Relaxed surfaces of CaNiCuO4 (Pnma)

Miller indices refer to the conventional cell with roughly a = 9.0 Å, b = 3.0 Å, c = 10.4 Å. A slab's termination, or an adsorbate's site, needn't be the most stable one. Unless it was free, the lattice is the bulk crystal's, which may come from another functional.

A (101) slab (8 Ca, 8 Cu, 8 Ni and 32 O atoms, net moment 4 μB), relaxed in r2SCAN:
56
Lattice="2.966 0 0 0 13.7775 0 0 0 29.3036" pbc="T T F"
O 2.224 12.4 7.708
O 2.224 9.005 8.029
Cu 0.741 13.514 8.165
Ca 0.741 10.639 8.481
O 2.224 0.825 8.696
Cu 2.224 7.641 9.146
O 2.224 5.775 9.625
Ni 0.741 4.615 10.013
O 0.741 12.715 10.21
O 2.224 10.496 10.415
Ca 0.741 1.4 10.512
O 2.224 3.325 10.495
O 0.741 8.053 10.502
Ni 2.224 12.188 11.242
Ni 0.741 9.708 11.461
Ca 2.224 6.788 11.868
O 0.741 4.919 11.958
O 2.224 0.108 12.068
O 0.741 11.46 12.271
Ni 2.224 3.745 12.383
O 2.224 9.164 12.579
O 0.741 2.543 12.693
Cu 0.741 0.504 13.377
O 0.741 7.129 13.61
Ca 2.224 11.042 14.142
O 2.224 4.355 14.219
Cu 2.224 8.192 14.403
O 2.224 1.087 14.562
O 0.741 12.691 14.742
Cu 0.741 5.586 14.901
O 0.741 9.423 15.085
Ca 0.741 2.735 15.162
O 2.224 6.649 15.693
Cu 2.224 13.273 15.927
O 2.224 11.234 16.61
O 0.741 4.613 16.724
Ni 0.741 10.032 16.921
O 2.224 2.317 17.032
O 0.741 13.669 17.235
O 2.224 8.859 17.345
Ca 0.741 6.989 17.436
Ni 2.224 4.069 17.843
Ni 0.741 1.59 18.061
O 2.224 5.725 18.802
O 0.741 10.452 18.808
Ca 2.224 12.378 18.791
O 0.741 3.282 18.888
O 2.224 1.063 19.094
Ni 2.224 9.163 19.291
O 0.741 8.002 19.679
Cu 0.741 6.136 20.157
O 0.741 12.952 20.608
Ca 2.224 3.139 20.822
Cu 2.224 0.264 21.139
O 0.741 4.772 21.275
O 0.741 1.378 21.596

A (201) slab (12 Ca, 12 Cu, 12 Ni and 48 O atoms, net moment 7.8 μB), relaxed in r2SCAN:
84
Lattice="2.966 0 0 0 22.9214 0 0 0 28.5074" pbc="T T F"
O 0.741 0.611 7.699
O 2.224 10.561 8.529
Ni 2.224 22.63 8.462
Ca 0.741 2.58 8.867
O 2.224 4.395 8.889
Ni 0.741 5.721 9.011
O 2.224 6.953 9.033
O 0.741 21.537 9.059
Cu 2.224 8.922 9.182
O 2.224 13.916 9.312
Ca 0.741 12.102 9.41
O 0.741 16.817 9.427
O 2.224 0.988 9.911
Cu 0.741 14.926 10.136
Cu 2.224 17.6 10.332
O 0.741 8.87 10.571
Ca 2.224 20.611 10.641
O 0.741 5.46 10.961
O 0.741 18.644 11.132
O 0.741 2.994 11.174
Ni 2.224 4.229 11.178
O 2.224 11.25 11.207
O 2.224 15.643 11.245
Cu 0.741 0.953 11.251
Ca 2.224 7.219 11.486
O 0.741 13.44 11.711
O 0.741 21.941 11.848
Ni 0.741 10.171 11.95
Ni 2.224 12.598 12.53
O 2.224 1.103 12.569
O 2.224 9.301 12.833
Ca 0.741 15.587 12.961
O 2.224 19.994 13.134
O 2.224 4.366 13.212
Ni 0.741 18.733 13.154
Cu 2.224 22.114 13.175
O 0.741 7.033 13.262
O 0.741 11.54 13.255
O 2.224 17.444 13.398
Ca 0.741 2.547 13.607
O 2.224 13.912 13.948
Cu 0.741 5.296 14.204
Cu 2.224 7.865 14.303
O 0.741 22.171 14.559
Ca 2.224 10.614 14.9
O 0.741 18.639 15.11
O 2.224 6.128 15.245
O 2.224 1.622 15.252
O 0.741 8.795 15.295
Cu 0.741 13.969 15.332
O 0.741 16.089 15.374
Ni 2.224 17.349 15.353
Ca 2.224 20.496 15.546
O 0.741 3.861 15.675
O 0.741 12.058 15.939
Ni 0.741 0.563 15.977
Ni 2.224 2.99 16.557
O 2.224 14.142 16.66
O 2.224 22.643 16.796
Ca 0.741 5.942 17.021
O 0.741 1.911 17.301
Ni 0.741 8.932 17.329
O 2.224 10.167 17.334
Cu 2.224 12.208 17.256
O 0.741 20.44 17.262
O 2.224 17.439 17.375
O 2.224 7.701 17.547
O 2.224 4.291 17.936
Ca 0.741 15.472 17.866
Cu 0.741 18.482 18.175
Cu 2.224 21.156 18.371
O 0.741 12.174 18.596
Ca 2.224 1.059 19.098
O 2.224 19.266 19.081
O 0.741 22.167 19.196
Cu 0.741 4.239 19.325
O 2.224 14.545 19.449
O 0.741 6.208 19.474
Ni 2.224 7.441 19.496
O 0.741 8.766 19.619
Ca 2.224 10.582 19.641
O 0.741 2.6 19.978
Ni 0.741 13.453 20.045
O 2.224 12.55 20.809

A (110) slab (16 Ca, 16 Cu, 16 Ni and 64 O atoms, net moment 4 μB), relaxed in r2SCAN with the first 44 atoms held:
112
Lattice="9.3145 0 0 0 10.5763 0 0 0 26.907" pbc="T T F"
Ca 1.345 3.573 11.332
O 1.69 6.979 11.447
Ca 6.081 7.004 11.358
O 2.523 10.328 11.727
O 7.474 0.836 11.826
Ni 7.45 4.253 11.818
Cu 7.572 9.401 11.859
O 3.261 2.187 11.975
O 8.35 7.475 12.12
Cu 4.039 4.113 12.237
O 4.137 6.125 12.269
Ni 4.16 9.541 12.277
O 9.088 5.04 12.368
O 0.607 1.691 12.648
Ca 5.53 1.716 12.737
Ca 0.951 8.861 12.764
O 5.875 8.886 12.853
O 6.708 5.536 13.133
Ni 2.321 1.035 13.224
O 2.344 4.452 13.232
Cu 2.442 6.463 13.265
O 7.446 3.101 13.381
O 3.22 8.389 13.526
Cu 8.224 1.175 13.642
Ni 8.345 6.323 13.683
O 8.322 9.74 13.675
O 3.958 0.248 13.774
Ca 0.4 3.573 14.143
O 4.792 3.598 14.054
Ca 5.136 7.004 14.17
O 0.745 6.979 14.259
O 1.579 10.328 14.539
O 6.529 0.836 14.638
Ni 6.506 4.253 14.63
Cu 6.627 9.401 14.67
O 2.317 2.187 14.787
O 7.405 7.475 14.932
Cu 3.094 4.113 15.048
O 3.192 6.125 15.081
Ni 3.216 9.541 15.089
O 8.143 5.04 15.18
Ca 4.585 1.716 15.549
O 8.977 1.691 15.46
Ca 0.007 8.861 15.575
O 8.584 5.393 7.649
O 8.988 2.751 8.012
O 0.179 9.821 8.003
Cu 8.87 0.961 8.147
Ca 6.688 6.344 8.286
Ca 2.027 3.034 8.396
Ni 0.73 6.235 8.364
O 7.185 0.076 8.483
O 6.42 3.897 8.539
O 2.332 6.909 8.716
Cu 8.07 9.092 8.851
Ni 8.302 4.148 9.048
O 3.493 10.391 9.067
O 4.145 2.345 9.224
O 9.076 7.517 9.274
O 0.728 4.709 9.435
Cu 4.775 4.147 9.495
O 4.932 5.968 9.514
O 6.512 8.396 9.549
Ni 4.999 9.494 9.549
Ca 1.704 9.024 9.561
Ca 6.388 1.835 9.672
O 1.541 1.584 9.945
O 7.657 5.47 10.309
O 3.199 4.451 10.373
Cu 3.282 6.494 10.409
Ni 3.29 1.049 10.451
O 8.285 3.055 10.589
O 4.085 8.362 10.716
Cu 9.165 1.091 10.899
Ni 9.26 6.343 10.889
O 9.174 9.757 10.887
O 4.944 0.303 10.973
O 5.767 3.578 11.37
O 4.899 8.866 15.538
O 5.722 5.591 15.934
Ni 1.406 1.055 16.018
O 1.492 4.469 16.02
Cu 1.501 6.379 16.008
O 6.581 3.073 16.191
O 2.381 8.343 16.318
Cu 7.384 1.205 16.498
Ni 7.376 6.338 16.456
O 7.467 9.74 16.534
O 3.009 0.182 16.598
O 9.125 6.872 16.962
Ca 4.278 7.124 17.235
Ca 8.962 3.736 17.346
O 5.734 0.68 17.393
O 4.154 3.108 17.358
Ni 5.668 4.205 17.358
Cu 5.892 9.435 17.412
O 0.624 9.997 17.472
O 1.59 2.229 17.633
O 6.521 7.633 17.683
O 7.174 5.102 17.84
Ni 2.364 9.436 17.859
Cu 2.596 3.804 18.056
O 8.334 1.621 18.191
O 3.481 5.365 18.424
O 4.246 9.185 18.368
Ni 0.622 0.946 18.543
Ca 8.639 8.322 18.511
Ca 3.978 1.055 18.621
Cu 1.796 6.249 18.76
O 1.173 4.533 18.904
O 1.678 8.039 18.896
O 2.082 0.104 19.258

A (111) slab (16 Ca, 16 Cu, 16 Ni and 64 O atoms, net moment 12 μB), relaxed in r2SCAN with the first 43 atoms held:
112
Lattice="9.3145 0 0 0.9444 10.9436 0 0 0 26.3186" pbc="T T F"
O 5.15 2.674 11.148
Ni 1.864 6.955 11.144
Ni 9.339 4.711 11.527
O 6.053 8.992 11.523
O 2.495 2.021 11.671
Ca 7.419 2.023 11.764
Ca 7.97 7.488 11.789
Cu 5.928 4.468 11.896
O 3.578 7.44 11.869
O 1.841 10.259 12.014
Ni 4.21 1.24 12.059
O 1.662 5.331 12.261
O 5.847 0.338 12.388
O 6.026 6.404 12.444
Cu 0.798 1.268 12.499
O 0.924 7.747 12.647
O 9.335 3.196 12.742
O 4.233 4.54 12.944
Cu 9.461 9.676 12.889
O 4.412 10.606 13
O 8.597 5.613 13.128
Ni 6.049 9.704 13.33
O 8.418 0.685 13.374
O 6.68 3.503 13.519
Cu 4.331 6.475 13.493
Ca 2.289 3.456 13.599
Ca 2.84 8.921 13.625
O 7.763 8.922 13.718
O 4.205 1.952 13.865
Ni 0.92 6.233 13.861
Ni 8.395 3.989 14.244
O 5.109 8.27 14.24
O 1.551 1.299 14.388
Ca 6.474 1.3 14.481
Ca 7.025 6.765 14.506
Cu 4.983 3.746 14.613
O 2.634 6.718 14.586
O 0.896 9.537 14.732
Ni 3.265 0.518 14.776
O 0.718 4.608 14.978
O 5.847 10.559 15.105
Cu 9.168 0.545 15.217
O 5.081 5.681 15.161
O 5.386 1.128 7.679
O 5.745 6.243 7.727
O 1.08 6.945 7.759
Ca 4.266 4.648 8
Ca 4.475 10.927 8.053
Ni 6.843 0.147 8.151
O 8.504 5.046 8.194
O 9.414 10.421 8.344
O 6.105 3.476 8.548
Ni 2.584 7.667 8.452
Cu 5.801 7.922 8.521
O 4.097 8.708 8.45
Ni 0.845 5.46 8.842
O 6.849 9.631 8.82
O 3.439 2.668 8.927
Ca 8.332 2.928 8.917
Ca 8.87 8.223 8.862
Cu 6.796 5.277 9.178
O 1.738 0.165 9.281
O 2.636 5.9 9.3
Ni 5.191 2.023 9.351
O 6.823 1.202 9.687
Cu 1.711 1.991 9.782
O 7.004 7.124 9.769
O 0.938 3.88 9.93
O 1.781 8.476 9.922
Cu 1.023 10.476 10.107
O 4.436 0.432 10.232
O 5.122 5.319 10.265
O 9.555 6.361 10.469
O 9.326 1.447 10.622
Ni 6.972 10.434 10.624
Ca 3.214 4.169 10.819
O 7.641 4.241 10.829
Ca 3.745 9.679 10.782
Cu 5.307 7.188 10.868
O 8.68 9.664 10.988
O 9.328 7.048 15.336
O 8.486 2.472 15.373
Cu 8.523 9.031 15.499
O 3.238 3.869 15.594
O 3.443 9.88 15.687
O 7.608 4.87 15.854
O 8.422 10.864 15.957
Ni 5.075 8.999 16.05
O 5.867 2.695 16.244
Cu 3.423 5.727 16.203
Ni 9.294 5.567 16.529
O 6.835 8.306 16.47
Ca 1.335 2.825 16.582
Ca 1.895 8.037 16.607
O 3.342 1.448 16.83
Ni 7.611 3.21 16.891
O 4.185 7.547 16.858
O 0.699 0.65 17.09
Cu 4.203 3.15 17.164
O 1.697 5.853 17.151
Ni 3.355 10.834 17.322
Ca 5.634 0.506 17.369
Ca 6.069 6.262 17.436
O 9.065 4.039 17.606
O 4.383 4.846 17.735
O 4.868 9.924 17.665
O 8.457 6.676 17.777
Cu 8.287 8.505 17.929
Cu 8.484 0.07 17.995
O 7.61 1.738 18.022
O 9.999 9.252 18.067
O 7.92 10.152 18.626
